Relaxed structures: amorphous SiO2/HfO2 with an oxide layer of 75% Y and 25% Yb

Each slab has the added oxide between SiO2 below and HfO2 above. Learned potentials melted, quenched and relaxed it. DFT then relaxed only its middle, for up to 12 steps.

A slab (Hf24O108Si24Y6Yb2), relaxed in r2SCAN:
164
Lattice="10.5 0 0 0 10.5 0 0 0 29" pbc="T T F"
O 1.267 0.123 5.166
O 2.345 2.781 5.338
O 0.49 7.967 5.27
O 6.557 0.323 5.36
O 9.202 10.196 5.407
O 3.813 0.568 5.478
O 9.549 5.747 5.659
Si 0.176 9.542 5.738
Si 2.338 1.19 5.795
O 1.743 5.409 5.823
O 5.148 8.707 5.767
O 7.135 4.186 5.984
Si 5.132 10.328 6.023
O 4.388 4.452 6.051
Si 0.481 6.482 6.056
O 7.004 6.656 6.08
Si 2.765 4.144 6.193
Si 7.849 10.387 6.291
Si 8.097 5.47 6.36
Si 6.256 7.944 6.698
Si 5.749 4.013 6.874
O 7.51 8.94 6.962
O 1.971 1.234 7.379
O 5.652 2.505 7.428
O 0.181 9.492 7.352
O 5.297 0.058 7.649
O 7.8 0.941 7.553
O 0.517 6.892 7.63
O 2.685 3.723 7.763
O 8.501 5.274 7.935
O 5.387 7.601 8.029
Si 6.307 1.23 8.2
O 5.978 4.854 8.265
Si 0.326 8.301 8.42
Si 2.272 2.344 8.509
Si 7.383 4.963 9.062
O 3.619 2.016 9.367
O 1.597 8.758 9.361
O 1.067 2.517 9.546
Si 6.039 7.573 9.521
O 9.571 8.086 9.466
O 6.008 1.19 9.823
O 7.84 3.719 9.925
O 7.015 6.319 9.854
O 7.068 8.748 10.04
O 4.699 7.596 10.348
Si 4.396 1.104 10.399
O 3.574 10.224 10.551
Si 8.502 8.289 10.687
Si 2.237 9.298 10.752
Y 0.253 3.208 11.39
Y 7.077 2.733 11.647
O 9.055 9.52 11.61
O 1.117 10.114 11.645
Si 4.003 7.192 11.713
O 2.629 8.045 11.692
O 4.693 1.799 11.839
O 8.38 7.069 11.793
O 0.741 5.336 11.894
O 3.811 5.635 11.866
O 8.999 2.302 12.427
Si 10.402 9.453 12.509
O 7.245 4.671 12.596
O 1.787 2.911 12.864
O 4.933 7.82 12.905
O 0.235 7.91 12.875
Si 7.966 6.025 12.984
Si 0.345 6.322 13.08
Yb 2.877 4.654 13.388
Si 4.814 1.742 13.52
O 6.428 1.584 13.657
O 9.421 5.752 13.76
O 4.525 3.303 13.983
O 10.203 10.173 13.95
O 7.052 6.776 14.136
O 3.737 0.831 14.242
Si 5.479 7.155 14.241
O 1.385 6.02 14.328
Y 8.451 1.999 14.573
Y 1.781 1.838 14.726
O 4.553 5.922 14.719
O 10.316 2.922 15.099
O 5.467 8.26 15.428
Yb 0.199 4.822 15.684
Y 5.242 4.226 15.803
Hf 10.044 9.487 15.846
O 7.319 3.538 15.904
O 2.412 3.739 15.86
O 8.459 0.152 15.98
O 9.541 7.495 15.994
O 1.052 0.257 16.142
O 3.244 9.392 16.62
Si 4.772 8.915 16.681
O 9.248 5.152 17.385
Hf 8.29 6.95 17.413
O 5.908 9.812 17.425
O 3.617 1.835 17.621
O 1.247 5.348 17.63
O 6.657 5.562 17.582
O 8.953 2.033 17.718
O 3.937 5.286 17.676
Y 2.366 7.225 17.69
O 0.787 8.866 17.669
Hf 2.212 0.297 17.835
Hf 7.755 0.393 17.887
O 6.394 2.022 17.88
O 1.174 2.099 17.884
Hf 7.809 3.666 17.892
O 8.498 8.93 17.928
Hf 2.583 3.66 17.952
O 4.524 7.814 17.956
Hf 4.948 1.78 19.208
Hf 5.356 5.383 19.179
O 9.295 7.013 19.188
Hf 10.3 1.992 19.288
Hf 10.487 5.348 19.257
Hf 10.165 8.944 19.309
O 3.904 10.422 19.276
O 9.194 0.249 19.412
O 4.094 3.586 19.429
Hf 5.383 9.053 19.358
O 9.272 3.756 19.5
O 1.196 0.135 19.648
O 6.624 3.898 19.646
O 6.534 0.179 19.74
O 1.347 3.784 19.738
O 1.379 7.164 19.689
O 6.309 7.211 19.748
O 0.106 1.952 21.362
O 5.353 1.958 21.368
O 0.098 5.456 21.366
O 5.35 5.452 21.353
O 0.099 8.947 21.368
O 5.353 8.947 21.361
O 2.63 1.95 21.561
O 7.879 1.954 21.556
O 2.624 5.452 21.555
O 7.877 5.455 21.565
O 2.627 8.95 21.556
O 7.878 8.955 21.569
Hf 1.515 0.2 21.847
Hf 1.514 3.701 21.845
Hf 6.763 3.705 21.846
Hf 1.509 7.201 21.85
Hf 6.765 7.203 21.846
Hf 6.766 0.204 21.852
Hf 9.35 1.954 22.945
Hf 4.1 5.451 22.938
Hf 4.099 8.949 22.943
Hf 4.098 1.952 22.951
Hf 9.348 5.453 22.953
Hf 9.351 8.953 22.955
O 0.143 0.203 23.318
O 5.392 0.201 23.319
O 0.143 3.705 23.318
O 5.393 3.708 23.318
O 0.142 7.204 23.328
O 5.391 7.198 23.314
O 2.952 0.199 23.374
O 8.203 0.21 23.38
O 2.952 3.703 23.372
O 8.201 3.702 23.375
O 2.951 7.201 23.37
O 8.2 7.204 23.38

A slab (Hf24O108Si24Y6Yb2), relaxed in r2SCAN:
164
Lattice="10.5 0 0 0 10.5 0 0 0 29" pbc="T T F"
O 7.506 3.908 5.099
O 5.923 6.235 5.289
O 10.264 2.8 5.376
Si 8.931 3.667 5.885
O 4.933 3.802 5.932
Si 6.281 4.722 5.86
O 3.517 6.931 5.918
O 5.306 8.948 5.931
O 1.143 0.468 6.007
O 2.437 2.69 6.013
O 4.754 1.205 6.224
O 9.44 5.187 6.195
Si 5.055 7.336 6.154
Si 0.943 2.064 6.292
O 1.452 8.335 6.413
Si 3.985 2.627 6.561
O 1.377 5.684 6.738
Si 2.263 7.018 6.921
Si 4.836 10.209 6.889
Si 1.723 9.815 6.991
O 8.547 2.899 7.268
O 6.855 5.044 7.349
O 3.308 9.922 7.317
Si 10.419 5.594 7.416
O 5.298 7.05 7.742
O 0.447 2.175 7.861
O 3.798 2.827 8.166
O 10.167 6.987 8.193
O 5.816 10.239 8.195
Si 6.586 6.3 8.334
Si 9.658 3 8.447
O 7.691 7.498 8.399
O 1.031 9.946 8.413
O 2.628 7.058 8.501
O 10.247 4.505 8.599
Si 9.072 7.656 9.225
O 2.75 0.875 9.504
Si 3.699 2.15 9.628
Si 6.006 0.161 9.719
O 6.629 5.634 9.843
O 9.513 9.062 9.756
O 9.112 2.576 9.88
Si 2.026 7.352 9.949
Si 1.617 10.314 9.874
O 7.511 0.591 10.115
O 5.151 1.513 10.06
O 2.208 8.854 10.41
O 5.615 9.31 10.491
O 8.83 6.805 10.622
O 3.219 3.143 10.79
Si 8.08 1.883 10.944
O 1.442 6.261 10.862
O 0.725 0.466 11.038
Si 7.442 6.113 11.221
O 6.976 2.829 11.619
Y 9.465 9.724 11.802
O 6.319 7.13 11.85
Si 5.907 8.684 11.961
Yb 1.587 2.326 12.078
O 3.422 0.935 12.211
O 8.877 1.325 12.244
O 8.143 5.245 12.372
Y 4.915 2.655 12.523
O 7.225 9.438 12.549
O 0.027 3.652 12.697
Y 0.107 5.833 12.678
O 0.205 8.181 12.817
O 4.548 8.994 12.782
Si 3.991 10.442 13.343
O 2.905 3.244 13.508
Yb 8.372 3.34 13.484
O 5.392 0.704 13.816
O 6.01 3.815 14.055
O 1.759 5.633 14.22
O 9.264 9.643 14.29
Si 10.304 8.399 14.389
Hf 7.3 10.392 14.38
O 2.747 10.468 14.407
Si 2.533 4.269 14.695
O 9.775 6.909 14.82
O 7.903 1.661 14.958
O 3.694 8.31 15.142
O 6.001 6.259 15.326
O 8.53 4.2 15.407
O 3.931 4.679 15.444
Si 5.556 4.675 15.352
O 1.072 8.609 15.412
Si 2.55 9.351 15.592
O 6.85 9.095 15.721
O 1.536 3.75 15.863
Y 8.163 6.308 16.245
Y 1.234 6.185 16.451
Hf 4.893 7.625 16.526
Hf 7.996 2.74 16.718
O 6.229 4.114 16.765
O 2.715 9.872 17.074
O 9.821 2.255 17.382
O 3.217 6.98 17.37
O 9.822 5.431 17.525
O 8.715 7.939 17.512
O 6.812 1.136 17.575
Hf 7.476 9.548 17.715
Hf 1.25 3.146 17.81
O 5.453 9.007 17.858
O 6.052 6.553 17.961
O 1.944 5.006 18.222
O 2.201 1.599 18.303
O 9.243 10.303 18.296
O 7.866 3.53 18.709
Hf 6.121 4.756 18.892
O 1.289 8.355 18.868
Hf 2.451 10.188 19.033
O 5.021 3.205 19.16
Hf 9.529 1.446 19.382
Hf 5.821 1.5 19.412
Hf 9.478 4.885 19.381
Hf 2.472 6.758 19.352
O 0.088 3.257 19.532
Y 9.709 8.459 19.548
Hf 5.557 7.831 19.609
O 7.342 8.762 19.594
O 3.685 8.474 19.67
O 4.221 0.479 19.905
O 4.44 5.942 19.899
O 0.594 0.271 20
O 7.659 5.716 19.968
O 0.479 6.104 20.012
O 7.678 0.947 20.063
O 2.405 1.927 21.61
O 5.906 1.931 21.61
O 9.406 1.926 21.611
O 2.404 7.174 21.594
O 5.902 7.178 21.593
O 9.408 7.175 21.597
O 2.405 4.645 21.795
O 5.907 4.65 21.797
O 9.409 4.645 21.793
O 2.405 9.9 21.801
O 5.907 9.903 21.805
O 9.405 9.899 21.801
Hf 0.655 0.514 22.093
Hf 4.155 0.514 22.092
Hf 7.657 0.515 22.094
Hf 0.658 5.762 22.076
Hf 4.155 5.761 22.075
Hf 7.659 5.761 22.073
Hf 2.406 3.177 23.192
Hf 5.907 3.179 23.192
Hf 9.408 3.179 23.192
Hf 2.404 8.42 23.183
Hf 5.905 8.421 23.183
Hf 9.405 8.423 23.184
O 7.654 7.127 23.547
O 0.659 1.88 23.569
O 4.157 1.879 23.568
O 7.657 1.882 23.569
O 0.656 4.324 23.61
O 4.155 4.322 23.608
O 7.659 4.324 23.607
O 0.659 7.125 23.553
O 4.154 7.124 23.551
O 0.653 9.567 23.614
O 4.154 9.565 23.612
O 7.656 9.567 23.616

A slab (Hf24O108Si24Y6Yb2), relaxed in r2SCAN:
164
Lattice="10.5 0 0 0 10.5 0 0 0 29" pbc="T T F"
O 0.204 5.249 5.163
O 2.096 7.242 5.297
O 9.776 2.42 5.418
O 10 7.893 5.519
O 7.37 8.236 5.502
O 7.091 1.838 5.564
O 4.869 7.239 5.633
O 8.949 10.359 5.628
Si 0.604 6.722 5.784
Si 10.411 3.842 6
Si 8.625 1.405 6.05
Si 3.409 7.758 6.141
Si 8.78 8.806 6.1
O 4.255 3.054 6.169
O 3.461 9.398 6.166
Si 6.324 7.329 6.354
Si 5.748 2.313 6.451
O 7.015 5.874 6.544
O 1.421 3.504 6.583
O 9.135 4.276 6.913
O 5.224 0.851 6.973
Si 2.862 2.906 7.09
Si 3.783 0.12 7.197
O 2.651 1.291 7.159
O 6.499 3.457 7.323
Si 7.624 4.631 7.367
O 0.657 6.54 7.401
O 3.221 7.095 7.62
O 8.755 1.414 7.693
O 8.639 8.682 7.749
O 6.136 8.044 7.818
Si 1.826 6.92 8.443
O 3.176 3.6 8.549
Si 7.291 8.768 8.708
O 3.758 9.966 8.658
O 7.843 4.937 8.931
O 7.026 10.352 8.956
Si 8.278 0.911 9.145
O 1.536 8.389 9.052
O 1.934 5.758 9.515
Si 2.557 9.488 9.687
Si 2.381 4.237 9.823
O 9.461 0.121 9.921
O 7.861 2.29 9.876
O 1.062 3.36 10.136
O 7.648 8.086 10.103
Si 7.836 3.889 10.214
O 1.608 0.168 10.261
O 3.301 8.707 10.875
Si 0.15 0.183 11.045
O 9.243 4.13 11.113
O 6.559 4.151 11.113
O 3.182 4.41 11.232
Si 0.093 3.22 11.438
O 10.402 1.658 11.725
Si 7.323 8.169 11.682
O 5.728 8.566 11.777
Si 4.194 8.181 12.07
O 4.249 6.547 12.173
O 7.716 6.669 12.185
O 0.101 9.619 12.236
Si 2.926 5.547 12.403
O 1.596 6.428 12.412
O 7.802 9.41 12.586
O 0.672 3.9 12.781
Y 6.244 5.185 12.864
Y 10.009 6.099 12.931
O 3.89 8.948 13.448
O 3.319 4.888 13.849
Y 5.962 10.289 13.831
O 8.023 1.108 14.089
O 7.679 3.944 14.128
Y 9.421 9.876 14.071
O 8.906 7.643 14.3
O 5.767 2 14.494
O 6.205 6.616 14.622
Si 7.348 2.442 14.718
Hf 1.506 3.853 14.727
O 0.003 5.38 14.83
O 2.748 2.31 14.966
Si 7.509 7.492 15.143
Yb 2.914 9.124 15.31
O 6.966 9.051 15.394
O 0.936 9.93 15.563
O 4.506 10.436 15.566
Y 4.354 5.56 15.895
Hf 4.292 1.894 16.086
O 0.264 3.048 16.066
Yb 9.073 4.549 16.157
O 7.821 2.631 16.289
O 3.03 7.314 16.271
O 2.335 4.62 16.44
O 7.955 6.723 16.504
O 9.038 10.055 16.453
O 5.305 3.512 16.665
Si 0.093 10.054 16.963
Hf 7.13 9.957 17.407
O 5.619 1.076 17.727
O 0.34 0.957 17.83
Hf 1.45 3.143 17.791
O 10.457 4.894 17.842
O 5.253 5.73 17.841
O 0.377 8.633 17.813
O 3.111 1.97 17.867
Y 1.662 6.465 17.863
O 5.71 8.447 17.858
Hf 6.874 2.839 18.141
O 7.758 4.74 18.052
Hf 6.98 6.763 18.329
O 7.96 0.973 18.483
O 8.065 8.685 18.574
O 2.567 4.458 18.907
O 3.248 10.014 19.132
O 3.235 6.924 19.314
Hf 4.348 1.123 19.367
Hf 9.641 1.379 19.485
Hf 9.352 4.791 19.508
Hf 4.285 5.138 19.475
Hf 9.765 8.241 19.529
Hf 4.457 8.502 19.46
O 0.419 3.01 19.711
O 8.346 3.041 19.688
O 5.392 3.144 19.687
O 8.442 6.56 19.709
O 0.438 6.626 19.904
O 5.728 6.711 20.037
O 5.664 10.177 20.011
O 10.434 10.1 20.052
O 4.44 1.382 21.589
O 9.691 1.383 21.588
O 4.44 4.882 21.591
O 9.69 4.881 21.586
O 4.44 8.381 21.587
O 9.689 8.387 21.587
O 1.719 1.386 21.783
O 6.969 1.379 21.788
O 1.718 4.885 21.785
O 6.967 4.878 21.785
O 1.718 8.387 21.78
O 6.968 8.383 21.786
Hf 0.604 3.135 22.071
Hf 5.853 3.129 22.074
Hf 0.604 6.637 22.068
Hf 5.854 6.631 22.073
Hf 0.601 10.136 22.069
Hf 5.853 10.132 22.074
Hf 3.187 1.383 23.174
Hf 8.441 1.381 23.176
Hf 3.19 4.884 23.176
Hf 8.441 4.88 23.172
Hf 3.188 8.385 23.171
Hf 8.44 8.384 23.174
O 4.484 3.132 23.548
O 9.736 3.135 23.544
O 4.486 6.636 23.547
O 9.736 6.636 23.541
O 4.479 10.132 23.542
O 9.732 10.136 23.544
O 2.042 3.136 23.6
O 7.294 3.132 23.601
O 2.044 6.636 23.595
O 7.296 6.63 23.596
O 2.037 10.136 23.599
O 7.289 10.132 23.607

A slab (Hf24O108Si24Y6Yb2), relaxed in r2SCAN:
164
Lattice="10.5 0 0 0 10.5 0 0 0 29" pbc="T T F"
O 7.592 0.254 5.174
O 5.003 0.852 5.165
O 8.409 8.034 5.18
O 10.147 10.115 5.4
O 2.281 0.068 5.451
O 4.732 4.597 5.614
O 7.334 5.437 5.552
O 6.743 2.852 5.72
Si 8.635 9.6 5.702
Si 6.46 1.243 5.835
O 3.147 2.494 5.918
O 2.041 4.934 5.888
Si 3.574 0.929 5.963
O 9.927 5.965 5.985
Si 8.407 6.592 6.01
Si 6.264 4.363 6.17
Si 3.355 4.049 6.303
Si 0.918 10.482 6.349
Si 0.693 5.272 6.756
O 0.814 1.424 7.071
O 8.428 9.501 7.311
O 3.861 0.274 7.439
O 6.341 0.931 7.427
O 0.218 3.897 7.42
O 7.872 6.981 7.502
O 5.873 8.886 7.618
O 0.94 9.397 7.553
O 6.105 4.55 7.801
O 3.555 4.084 7.928
O 1.153 6.205 7.983
Si 7.405 8.448 8.007
Si 5.293 10.36 8.079
Si 0.314 2.493 8.162
O 9.287 2.164 8.555
Si 4.897 4.13 8.842
Si 0.979 9.539 9.194
O 1.208 2.833 9.498
Si 0.755 6.514 9.494
O 10.114 10.313 9.546
O 7.442 8.57 9.626
O 4.697 2.796 9.746
O 5.345 10.23 9.692
Si 9.138 1.08 9.827
O 9.694 6.178 9.825
O 1.03 8.053 9.832
O 5.069 5.338 9.915
O 2.202 10.312 9.963
O 7.65 0.622 10.135
O 1.716 5.496 10.339
Si 6.741 9.8 10.504
Si 1.305 3.952 10.694
O 7.577 4.819 10.87
Si 9.124 5.393 11.128
O 9.72 1.727 11.191
Si 6 5.132 11.225
Si 4.132 2.768 11.296
O 10.306 4.215 11.365
Si 2.721 0.068 11.499
O 3.946 1.183 11.585
O 2.622 3.445 11.563
O 5.301 3.771 11.962
O 6.601 9.421 12.036
O 5.713 6.334 12.236
O 1.503 0.826 12.329
O 3.222 9.296 12.32
O 9.018 6.166 12.519
Si 10.427 1.289 12.568
Y 3.877 7.383 13.215
O 9.662 10.498 13.154
Yb 7.257 7.499 13.511
O 0.084 2.512 13.595
O 4.314 2.338 13.976
Y 8.912 4.308 14.047
O 7.301 2.92 14.104
Y 5.04 0.111 14.195
Yb 5.525 4.203 14.251
O 5.35 8.415 14.252
O 3.701 5.316 14.384
O 7.199 5.588 14.418
Y 2.262 2.319 14.455
O 8.781 8.51 14.582
Si 8.943 10.094 14.579
O 2.212 7.449 14.723
O 7.566 0.403 14.83
O 2.836 0.268 15.073
Y 1.41 9.277 15.399
O 10.086 0.046 15.692
O 1.391 4.065 15.656
Hf 7.265 2.118 15.921
Hf 2.555 5.85 15.893
O 9.001 3.452 16.093
O 5.585 0.775 16.336
O 5.725 3.51 16.342
O 0.67 6.237 16.825
O 4.108 6.78 16.988
Hf 0.014 4.14 17.189
O 1.058 8.97 17.587
O 8.156 1.556 17.688
O 2.864 4.79 17.728
O 3.318 1.972 17.805
O 8.835 5.628 17.834
Y 9.996 0.32 17.9
O 0.591 2.351 18.047
Hf 4.619 3.768 17.969
O 8.857 8.824 17.964
Hf 4.725 0.516 18.066
O 3.892 9.1 18.073
Hf 10.088 7.224 18.189
Si 4.55 7.572 18.299
O 6.114 7.681 18.738
O 5.59 2.272 18.902
O 5.774 5.017 18.912
O 0.435 4.764 19.131
O 6.267 10.443 19.224
Hf 2.138 9.097 19.341
Hf 2.078 1.941 19.39
Hf 7.601 5.417 19.373
Hf 7.539 8.941 19.441
O 0.988 0.208 19.541
Hf 7.407 1.782 19.487
Hf 2.142 5.504 19.476
O 1.046 7.344 19.585
O 3.611 7.19 19.674
O 3.434 0.324 19.894
O 8.305 3.629 19.882
O 3.207 3.699 19.948
O 8.643 7.172 19.95
O 8.692 0.197 19.954
O 2.222 1.963 21.557
O 7.471 1.966 21.568
O 2.219 5.467 21.561
O 7.466 5.469 21.574
O 2.217 8.958 21.557
O 7.465 8.962 21.57
O 4.751 1.962 21.758
O 9.998 1.964 21.762
O 4.749 5.462 21.755
O 9.995 5.464 21.762
O 4.746 8.96 21.763
O 9.994 8.96 21.766
Hf 3.637 0.211 22.04
Hf 3.635 3.712 22.04
Hf 3.632 7.21 22.043
Hf 8.885 0.212 22.052
Hf 8.883 3.713 22.055
Hf 8.879 7.212 22.056
Hf 0.975 1.96 23.145
Hf 0.97 5.461 23.148
Hf 0.974 8.958 23.147
Hf 6.22 1.961 23.152
Hf 6.215 5.461 23.155
Hf 6.219 8.96 23.155
O 2.268 0.208 23.511
O 7.515 0.213 23.523
O 2.268 3.707 23.514
O 7.515 3.709 23.529
O 2.268 7.214 23.521
O 7.515 7.216 23.535
O 5.073 0.213 23.574
O 10.328 0.212 23.575
O 5.072 3.714 23.572
O 10.327 3.714 23.576
O 5.072 7.208 23.574
O 10.326 7.209 23.579

A slab (Hf24O108Si24Y6Yb2), relaxed in r2SCAN:
164
Lattice="10.5 0 0 0 10.5 0 0 0 29" pbc="T T F"
O 1.678 7.81 5.082
O 2.26 10.498 5.315
O 1.025 2.388 5.525
O 9.948 6.637 5.547
O 1.518 5.007 5.58
O 4.038 8.484 5.734
Si 2.509 8.99 5.84
O 7.526 5.428 5.853
Si 1.042 6.544 5.864
Si 2.102 1.363 6.19
O 3.497 2.172 6.18
O 5.216 6.1 6.215
O 5.687 0.768 6.34
O 5.747 3.474 6.255
Si 0.705 3.779 6.3
O 9.637 4.157 6.273
Si 9.001 5.64 6.402
Si 6.244 4.941 6.701
Si 4.938 7.596 6.743
Si 4.978 2.168 6.795
O 6.199 8.6 7.015
O 2.074 9.091 7.393
O 1.365 6.654 7.463
Si 6.011 10.142 7.481
O 1.629 1.094 7.739
O 0.963 3.523 7.902
O 8.922 6.267 7.894
O 7.383 0.137 8.149
O 4.189 7.248 8.111
O 9.574 1.588 8.198
O 6.573 4.87 8.308
O 4.911 2.234 8.438
Si 1.471 7.997 8.388
Si 0.591 2.062 8.542
O 4.709 10.22 8.507
O 10.448 8.305 8.815
Si 8.236 1.189 9.017
O 7.483 2.639 9.24
Si 9.631 6.934 9.211
Si 4.574 1.002 9.53
Si 6.67 3.959 9.638
Si 4.033 7.607 9.685
O 2.429 7.868 9.664
O 0.316 6.07 10.01
O 0.777 1.734 10.109
O 3.174 0.947 10.328
O 5.176 3.765 10.306
O 4.476 6.223 10.35
O 8.491 7.189 10.319
O 8.338 0.585 10.523
O 5.737 0.981 10.626
O 4.823 8.652 10.629
O 7.482 4.806 10.775
O 2.514 4.761 10.919
Si 4.203 4.827 11.024
Si 1.734 0.866 11.131
Si 1.397 5.955 11.214
Si 7.77 6.254 11.442
O 1.342 9.787 11.502
Si 7.041 0.612 11.552
O 6.443 6.989 11.957
O 2.089 7.246 11.963
Si 5.661 8.439 12.05
O 6.786 9.597 12.098
O 1.649 1.638 12.518
O 0.585 5.305 12.498
O 4.455 4.638 12.59
O 7.148 1.663 12.732
Si 1.433 8.611 12.662
O 8.657 6.048 12.777
O 10.482 7.904 13.135
Y 2.334 3.73 13.225
O 4.753 8.254 13.34
Si 10.116 6.311 13.399
Y 5.742 2.867 13.834
O 3.776 2.3 13.872
O 2.094 9.187 14.014
Y 4.745 6.249 14.237
Y 2.251 0.999 14.638
O 2.807 5.368 14.633
O 6.348 4.846 14.651
O 1.291 3.006 15.015
O 10.263 5.962 14.953
O 4.156 0.193 15.801
O 5.875 2.526 16.03
Yb 1.421 4.782 16.074
Y 3.049 8.822 16.168
Yb 7.453 4.382 16.306
O 4.506 7.042 16.334
Y 9.918 7.856 16.403
O 1.319 10.474 16.412
O 8.21 6.479 16.727
O 1.439 7.201 16.814
Hf 4.944 1.309 17.216
O 3.108 2.221 17.67
O 7.676 2.859 17.814
O 9.454 9.727 17.886
O 0.175 4.702 17.992
O 2.992 4.946 17.985
O 6.568 0.211 18.118
Hf 1.595 0.967 18.125
O 6.448 5.062 18.081
Hf 4.701 6.204 18.097
O 3.204 10.063 18.118
O 10.279 1.928 18.16
Hf 8.481 1.12 18.46
O 9.933 7.182 18.514
Hf 1.382 6.361 18.738
Hf 7.94 6.532 18.716
O 6.113 7.603 18.715
O 3.321 7.354 18.9
O 5.098 2.517 19.228
Hf 3.325 3.555 19.495
Hf 10.35 3.511 19.604
Hf 6.778 3.594 19.605
Hf 9.966 8.901 19.691
Hf 6.587 9.317 19.658
O 1.606 2.516 19.752
Hf 2.934 9.069 19.776
O 1.243 10.347 19.924
O 8.474 2.465 20.047
O 8.324 5.061 20.032
O 1.224 7.882 20.036
O 4.795 5.003 20.07
O 8.181 7.984 20.054
O 8.358 10.411 20.139
O 1.351 5.005 20.214
O 4.792 9.964 20.211
O 3.089 3.871 21.788
O 6.591 3.872 21.789
O 10.092 3.873 21.791
O 3.091 9.122 21.776
O 6.588 9.124 21.777
O 10.091 9.127 21.775
O 3.09 1.148 21.971
O 6.59 1.148 21.975
O 10.09 1.153 21.973
O 3.091 6.395 21.982
O 6.592 6.396 21.98
O 10.091 6.398 21.971
Hf 1.34 0.033 22.258
Hf 4.839 0.032 22.257
Hf 8.34 0.035 22.258
Hf 1.34 5.281 22.271
Hf 4.841 5.282 22.273
Hf 8.341 5.281 22.273
Hf 3.091 2.614 23.367
Hf 6.59 2.614 23.369
Hf 10.091 2.614 23.371
Hf 3.091 7.87 23.363
Hf 6.592 7.87 23.363
Hf 10.091 7.869 23.358
O 1.342 3.907 23.743
O 4.839 3.907 23.742
O 8.339 3.907 23.745
O 1.339 9.16 23.729
O 4.838 9.161 23.73
O 8.337 9.16 23.726
O 1.34 1.464 23.789
O 4.839 1.465 23.787
O 8.34 1.465 23.791
O 1.336 6.72 23.793
O 4.841 6.72 23.796
O 8.344 6.721 23.793

A slab (Hf24O108Si24Y6Yb2), relaxed in r2SCAN:
164
Lattice="10.5 0 0 0 10.5 0 0 0 29" pbc="T T F"
O 5.72 2.302 5.127
O 0.426 2.668 5.062
O 3.056 2.138 5.184
O 8.345 2.953 5.214
O 6.562 4.777 5.692
Si 6.883 3.196 5.822
Si 9.728 3.36 5.922
Si 4.426 1.811 5.975
Si 1.737 2.535 6.018
O 10.031 4.957 6.047
O 4.343 6.039 6.017
O 3.531 8.483 6.095
O 1.696 6.511 6.196
O 4.562 0.267 6.351
Si 3.181 6.99 6.597
Si 5.746 5.693 6.741
O 1.871 3.975 6.786
Si 0.891 5.282 6.887
O 1.403 1.349 7.094
O 6.633 6.939 7.229
Si 4.098 9.515 7.218
O 4.299 2.592 7.398
O 6.863 2.815 7.417
O 9.836 2.84 7.477
O 9.449 0.381 7.951
Si 0.095 1.511 8.049
O 5.412 4.876 8.103
O 5.341 8.984 8.107
Si 5.512 3.273 8.217
O 3.284 7.019 8.231
O 7.892 8.933 8.279
O 0.522 5.616 8.426
Si 6.588 8.017 8.433
O 2.936 9.624 8.369
Si 8.671 10.065 9.089
Si 2.879 8.239 9.315
O 0.431 1.695 9.624
O 1.457 7.577 9.741
O 4.939 3.164 9.771
Si 1.388 5.928 9.752
O 6.654 7.22 9.803
O 7.573 0.375 10.009
O 2.741 5.034 9.952
O 9.902 9.801 10.159
Si 4.081 4.298 10.655
Si 0.086 0.642 10.826
O 3.631 8.338 10.763
O 7.881 4.91 10.851
Si 6.706 5.989 10.875
O 5.156 5.483 10.953
O 0.383 5.689 11.035
O 1.463 0.33 11.562
Si 7.811 0.559 11.621
O 9.331 1.266 11.724
O 3.429 3.612 11.967
Y 9.468 3.932 12.138
O 9.55 7.775 12.097
O 6.988 6.921 12.244
O 6.806 1.617 12.277
Si 0.299 6.768 12.293
O 7.7 9.596 12.321
Si 3.241 8.118 12.378
O 0.872 3.062 12.473
O 1.696 7.535 12.471
Si 8.085 8.063 12.736
Si 2 0.231 13.096
Si 2.334 3.195 13.107
O 5.871 4.045 13.07
O 3.201 9.617 13.077
O 4.206 7.216 13.247
Si 6.699 2.757 13.471
O 10.407 5.743 13.485
O 2.802 1.615 13.597
O 8.251 3.237 13.832
O 0.785 10.349 14.029
Y 5.801 5.97 14.055
O 8 7.814 14.308
O 2.355 4.092 14.459
O 6.181 2.05 14.852
Y 0.917 5.451 15.393
Y 4.294 1.179 15.554
O 2.024 7.517 15.63
O 6.331 4.716 15.802
Yb 0.717 9.29 15.782
O 5.456 7.296 15.928
Yb 7.844 3.346 16.064
O 9.503 4.814 16.246
Y 7.369 8.594 16.184
O 5.516 10.009 16.245
O 2.654 10.179 16.231
Hf 3.789 8.281 16.359
O 9.239 9.845 16.382
Y 5.795 5.564 17.728
O 7.851 6.882 17.735
O 4.136 1.45 17.778
O 7.573 1.488 17.794
O 3.681 6.872 17.834
O 0.639 6.584 17.931
O 0.563 1.291 18.001
O 3.906 4.253 18.041
O 0.755 9.309 18.025
O 0.767 4.111 18.096
O 7.662 4.175 18.081
Hf 9.383 5.415 18.235
O 4.054 9.344 18.172
Hf 9.302 0.18 18.261
O 7.456 9.46 18.253
Hf 2.321 0.205 18.363
Hf 5.806 0.185 18.366
Hf 2.301 5.423 18.577
Hf 4.147 2.901 19.538
O 5.826 6.981 19.525
Hf 0.564 2.733 19.558
Hf 7.551 2.832 19.573
Hf 7.612 7.945 19.587
Hf 0.578 8.005 19.573
O 2.405 1.71 19.7
O 5.825 1.662 19.713
O 9.271 1.68 19.728
Hf 4.089 7.995 19.672
O 9.356 6.881 19.778
O 9.396 9.421 19.932
O 5.817 4.142 20.018
O 9.391 4.189 19.975
O 2.308 6.889 19.969
O 2.318 9.461 20.03
O 2.362 4.166 20.12
O 5.725 9.474 20.062
O 0.58 3.027 21.691
O 4.083 3.027 21.688
O 7.59 3.025 21.692
O 0.58 8.279 21.681
O 4.081 8.28 21.681
O 7.585 8.274 21.683
O 0.58 0.306 21.875
O 4.084 0.305 21.877
O 7.583 0.302 21.872
O 0.578 5.553 21.883
O 4.08 5.552 21.884
O 7.583 5.551 21.884
Hf 2.328 4.438 22.174
Hf 5.831 4.44 22.175
Hf 9.33 4.434 22.178
Hf 2.33 9.691 22.161
Hf 5.832 9.688 22.165
Hf 9.331 9.685 22.161
Hf 0.58 1.77 23.271
Hf 4.083 1.774 23.27
Hf 7.584 1.767 23.27
Hf 0.579 7.027 23.267
Hf 4.079 7.027 23.268
Hf 7.581 7.024 23.27
O 2.333 3.065 23.645
O 5.83 3.066 23.645
O 2.328 8.319 23.634
O 5.827 8.32 23.64
O 9.331 8.317 23.639
O 2.331 0.624 23.69
O 5.835 0.624 23.693
O 9.329 0.619 23.691
O 9.332 3.062 23.653
O 2.328 5.878 23.698
O 5.83 5.88 23.697
O 9.328 5.875 23.701
